Relaxed crystal structures

TlSCN (Pbcm), relaxed in r2SCAN+rVV10:
{"group": "Pbcm", "cell": {"a": 6.762, "b": 6.73, "c": 7.309}, "sites": [["Tl", "4c", 0.2055, 0.25, 0], ["S", "4d", 0.5947, 0.1053, 0.25], ["C", "4d", 0.7611, 0.2803, 0.25], ["N", "4d", 0.8829, 0.4063, 0.25]]}

Ca(SCN)2 (Immm), relaxed in r2SCAN+rVV10:
{"group": "Immm", "cell": {"a": 3.876, "b": 5.778, "c": 11.551}, "sites": [["Ca", "2a", 0, 0, 0], ["N", "4j", 0.5, 0, 0.1311], ["C", "4j", 0.5, 0, 0.2336], ["S", "4j", 0.5, 0, 0.3729]]}

Ca(SCN)2 (C2/m), relaxed in r2SCAN+rVV10:
{"group": "C2/m", "cell": {"a": 10.704, "b": 3.745, "c": 6.674, "beta": 95.94}, "sites": [["Ca", "2a", 0, 0, 0], ["C", "4i", 0.2686, 0, 0.776], ["N", "4i", 0.369, 0, 0.8701], ["S", "4i", 0.1332, 0, 0.6471]]}

Sr(SCN)2 (C2/m), relaxed in r2SCAN+rVV10:
{"group": "I2/m", "cell": {"a": 4.227, "b": 5.714, "c": 11.527, "beta": 102.95}, "sites": [["Sr", "2a", 0, 0, 0], ["N", "4i", 0.599, 0, 0.1426], ["C", "4i", 0.5403, 0, 0.2378], ["S", "4i", 0.4389, 0, 0.3655]]}

Ca(SCN)2 (C2/m), relaxed in r2SCAN+rVV10:
{"group": "I2/m", "cell": {"a": 3.918, "b": 5.697, "c": 11.337, "beta": 101.64}, "sites": [["Ca", "2a", 0, 0, 0], ["N", "4i", 0.593, 0, 0.137], ["C", "4i", 0.5357, 0, 0.2354], ["S", "4i", 0.4381, 0, 0.3672]]}

Ca(SCN)2 (P21/c), relaxed in r2SCAN+rVV10:
{"group": "P2_1/n", "cell": {"a": 3.799, "b": 6.386, "c": 11.012, "beta": 99.01}, "sites": [["Ca", "2a", 0, 0, 0], ["N", "4e", 0.5725, 0.1086, 0.1272], ["C", "4e", 0.5114, 0.1154, 0.2294], ["S", "4e", 0.4108, 0.1049, 0.366]]}

Ca(SCN)2 (P42/nmc), relaxed in r2SCAN+rVV10:
{"group": "P4_2/nmc", "origin": 2, "cell": {"a": 4.7, "c": 11.465}, "sites": [["Ca", "2a", 0.75, 0.25, 0.75], ["C", "4d", 0.25, 0.25, 0.0678], ["N", "4d", 0.25, 0.25, 0.1714], ["S", "4d", 0.25, 0.25, 0.4276]]}

Pb(SCN)2 (C2/m), relaxed in r2SCAN+rVV10:
{"group": "I2/m", "cell": {"a": 4.24, "b": 5.621, "c": 11.613, "beta": 101.24}, "sites": [["Pb", "2a", 0, 0, 0], ["N", "4i", 0.5799, 0, 0.1413], ["C", "4i", 0.5356, 0, 0.2385], ["S", "4i", 0.4471, 0, 0.3681]]}
